Relaxed point defects in NbN (P-6m2)

Each is one defect in a periodic cell, named by the atoms that it adds and removes. Nearby atoms may have rearranged, and its site needn't be the most stable one. Unless it was free, the lattice is the bulk crystal's, which may come from another functional.

H in place of one N atom (HN31Nb32, net moment 0.7 μB), relaxed in PBEsol:
64
Lattice="-7.3373 2.5417 -5.7133 1.4675 7.6251 -5.7133 7.3373 -2.5417 -5.7133" pbc="T T T"
Nb -1.46 7.63 -14.282
Nb 1.468 7.611 -14.276
N 1.469 4.242 -12.86
N -0.005 6.773 -12.849
N 2.939 6.773 -12.845
Nb 1.48 2.549 -11.433
Nb -2.934 5.085 -11.426
Nb 0 5.076 -11.427
Nb 2.935 5.084 -11.426
Nb 5.878 5.088 -11.428
Nb -4.401 7.625 -11.426
Nb -1.469 7.624 -11.424
H -0.004 1.692 -9.998
N 2.936 1.693 -9.998
N 5.867 1.697 -9.998
N -1.466 4.237 -9.998
N 1.467 4.238 -9.998
N 4.408 4.239 -9.998
N 7.337 4.239 -9.998
N -2.939 6.775 -9.998
N 0.003 6.775 -9.998
N 2.936 6.775 -9.998
N -4.401 9.321 -9.998
Nb 2.928 0.004 -8.57
Nb -1.479 2.549 -8.562
Nb 1.48 2.549 -8.563
Nb 4.403 2.542 -8.57
Nb 7.335 2.545 -8.572
Nb -2.934 5.085 -8.57
Nb 0 5.076 -8.57
Nb 2.935 5.084 -8.57
Nb -4.401 7.625 -8.57
Nb -1.469 7.624 -8.573
N 5.868 1.701 -7.151
N 2.939 6.773 -7.151
N 4.395 -0.849 -7.147
N -2.942 1.693 -7.136
N 0 1.694 -7.135
N 2.941 1.693 -7.136
N -4.396 4.234 -7.147
N -1.469 4.242 -7.132
N 1.469 4.242 -7.136
N 4.404 4.237 -7.136
N -2.933 6.779 -7.147
N -0.005 6.773 -7.147
Nb -0.001 0 -5.714
Nb 2.937 -0.003 -5.711
Nb 5.858 0.007 -5.721
Nb -4.409 2.546 -5.713
Nb -1.468 2.541 -5.714
Nb 1.465 2.541 -5.714
Nb -2.935 5.083 -5.713
Nb -0.002 5.086 -5.711
Nb 1.468 7.611 -5.721
N 4.405 -0.85 -4.285
N -2.936 1.698 -4.285
N -0.002 1.693 -4.285
N 2.933 1.697 -4.285
N 1.469 4.233 -4.285
Nb -0.001 0 -2.856
Nb 2.937 -0.003 -2.859
Nb -1.468 2.541 -2.856
Nb 1.465 2.541 -2.856
N 0 1.694 -1.435
